Relaxed surfaces of GeV3O9 (Cc)

Miller indices refer to the conventional cell with roughly a = 14.2 Å, b = 7.0 Å, c = 10.1 Å, beta = 126.4°. A slab's termination, or an adsorbate's site, needn't be the most stable one. Unless it was free, the lattice is the bulk crystal's, which may come from another functional.

A (010) slab with NH3 added as an adsorbate (Ge6H3NO54V18, net moment 2 μB), relaxed in r2SCAN+U with the first 25 atoms held:
82
Lattice="9.8843 0 0 1.6735 11.1555 0 0 0 24.7976" pbc="T T F"
Ge 5.174 0.068 5.926
O 11 8.512 5.916
O 9.999 3.17 6.228
O 4.019 4.168 6.235
O 8.804 10.664 6.181
O 5.194 1.72 6.609
V 2.303 7.606 6.858
V 9.765 9.48 6.862
O 2.517 2.134 7.174
V 4.069 2.938 7.231
O 3.775 8.405 7.393
O 8.659 8.322 7.502
O 5.899 10.284 7.53
V 0.833 2.691 7.553
O 6.678 6.413 7.61
O 1.637 6.605 7.985
O 10.764 10.061 8.049
O 9.761 1.422 8.295
V 7.916 6.968 8.414
V 4.584 9.698 8.359
O 1.138 4.036 8.603
O 9.044 5.722 8.649
O 3.448 10.868 8.558
O 4.231 3.667 8.891
O 6.448 1.799 9.078
Ge 0.064 0.105 9.465
Ge 0.84 5.586 9.457
O 5.011 9.022 9.935
O 7.423 7.632 10.014
O 2.586 5.571 10.138
O 10.457 7.323 10.231
O 8.358 0.291 10.308
V 3.748 4.352 10.386
O 1.998 9.659 10.415
V 7.169 1.539 10.468
O 1.028 1.066 10.676
O 8.007 3.091 10.952
O 10.071 4.872 11.047
V 6.283 8.442 11.005
O 5.149 5.001 11.11
V 1.299 8.407 11.282
O 3.019 3.154 11.355
O 6.075 1.128 11.736
O 7.054 9.724 11.742
O 3.539 0.405 11.835
V 2.243 1.545 11.801
V 8.735 4.287 11.911
O 7.614 5.554 12.149
O 2.6 7.627 12.083
O 5.66 7.373 12.151
O 10.044 8.919 12.528
Ge 5.829 5.562 12.735
Ge 5.029 0.13 12.833
O 1.619 1.678 13.248
O 9.265 3.594 13.416
O 6.086 3.887 13.368
O 4.121 5.625 13.476
V 3.013 6.906 13.68
O 8.357 10.72 13.782
O 5.738 10.037 13.947
O 4.813 1.399 14.114
V 9.516 9.587 14.085
O 1.7 6.366 14.375
O 6.483 6.427 14.392
V 5.805 2.742 14.634
O 3.684 8.248 14.648
O 10.832 10.246 14.898
O 7.468 2.165 15.075
V 9.048 2.889 15.08
O 8.715 8.355 15.078
V 4.777 9.479 15.2
V 7.154 7.534 15.415
O 10.117 1.659 15.655
O 5.167 3.463 15.898
O 3.794 10.659 15.902
O 9.037 4.119 16.116
O 5.923 8.637 16.247
Ge 1.951 11.124 16.37
H 8.121 5.488 16.713
N 7.452 6.238 16.98
H 6.571 5.774 17.19
H 7.78 6.686 17.829
